Relaxed structures: Im-3m W(110) on P213 RhSi(100)

6 cells of W(110) on 2 of RhSi(100), with [1-10] along [010]; the film is strained by +4.7% and −1.3% in the plane and −1.0% along its normal. The learned potential PET-MAD placed the film on the substrate, for up to three pairs of terminations. DFT then relaxed up to 6 Å on each side of the interface, with the rest of the substrate held and the rest of the film rigid, and the same atoms of each slab alone.

The interface (Rh20Si20W36), relaxed in r2SCAN+rVV10:
76
Lattice="4.6776 0 0 0 9.3552 0 0 0 38.4" pbc="T T F"
Si 4.167 1.924 7.691
Rh 1.879 2.722 7.71
Si 4.167 6.602 7.691
Rh 1.879 7.4 7.71
Si 1.928 0.41 8.357
Si 1.928 5.088 8.357
Rh 4.241 4.27 8.49
Rh 4.241 8.947 8.49
Si 2.773 2.77 9.906
Si 2.773 7.448 9.906
Rh 0.424 1.891 9.961
Rh 0.424 6.569 9.961
Rh 2.772 0.45 10.799
Si 0.431 4.249 10.764
Rh 2.772 5.128 10.799
Si 0.431 8.927 10.764
Si 4.239 1.909 12.247
Rh 1.894 2.797 12.232
Si 4.239 6.587 12.247
Rh 1.894 7.474 12.232
Si 1.895 0.426 13.095
Rh 4.21 4.221 13.126
Si 1.903 5.112 13.101
Rh 4.218 8.887 13.107
Rh 0.454 1.869 14.536
Rh 0.466 6.543 14.531
Si 2.778 2.764 14.598
Si 2.766 7.436 14.625
Rh 2.787 0.426 15.418
Si 0.45 4.247 15.4
Si 0.463 8.881 15.376
Rh 2.794 5.165 15.476
Rh 1.859 2.774 16.891
Rh 1.802 7.449 16.995
Si 4.276 1.903 17.06
Si 4.109 6.589 17.335
Si 1.929 0.46 17.692
Rh 4.208 4.194 17.699
Si 1.807 5.059 17.712
Rh 4.255 8.999 17.675
W 3.126 1.71 19.663
W 0.712 6.373 19.692
W 0.823 3.226 19.786
W 3.018 7.894 19.787
W 0.774 0.125 19.923
W 3.061 4.827 19.942
W 3.099 0.126 21.969
W 0.772 1.698 21.987
W 3.119 3.227 21.985
W 0.75 4.799 21.981
W 3.075 6.378 21.998
W 0.731 7.905 21.987
W 0.756 0.122 24.198
W 3.1 1.676 24.181
W 0.764 3.244 24.19
W 3.097 4.797 24.201
W 0.749 6.356 24.187
W 3.088 7.924 24.19
W 3.096 0.122 26.402
W 0.758 1.681 26.402
W 3.096 3.24 26.402
W 0.758 4.8 26.402
W 3.096 6.359 26.402
W 0.758 7.918 26.402
W 0.758 0.12 28.61
W 3.096 1.68 28.61
W 0.758 3.239 28.61
W 3.096 4.798 28.61
W 0.758 6.357 28.61
W 3.096 7.917 28.61
W 3.095 0.12 30.732
W 0.756 1.679 30.732
W 3.095 3.239 30.732
W 0.756 4.798 30.732
W 3.095 6.357 30.732
W 0.756 7.916 30.732

The strained slab of Im-3m W(110) alone (W36), relaxed in r2SCAN+rVV10:
36
Lattice="4.6776 0 0 0 9.3552 0 0 0 24" pbc="T T F"
W 0.752 0.109 6.57
W 3.092 1.668 6.57
W 0.754 3.227 6.57
W 3.093 4.786 6.57
W 0.752 6.345 6.57
W 3.091 7.905 6.57
W 3.091 0.109 8.683
W 0.753 1.668 8.683
W 3.092 3.227 8.682
W 0.753 4.786 8.683
W 3.092 6.346 8.683
W 0.752 7.905 8.682
W 0.753 0.109 10.901
W 3.092 1.668 10.901
W 0.753 3.227 10.901
W 3.092 4.787 10.9
W 0.753 6.346 10.901
W 3.091 7.905 10.901
W 3.092 0.109 13.109
W 0.753 1.668 13.109
W 3.092 3.228 13.109
W 0.753 4.787 13.109
W 3.092 6.346 13.109
W 0.753 7.905 13.109
W 0.753 0.108 15.318
W 3.092 1.667 15.318
W 0.753 3.226 15.318
W 3.092 4.785 15.318
W 0.753 6.345 15.318
W 3.092 7.904 15.318
W 3.09 0.108 17.439
W 0.751 1.667 17.439
W 3.09 3.226 17.439
W 0.751 4.785 17.439
W 3.09 6.344 17.439
W 0.751 7.904 17.439
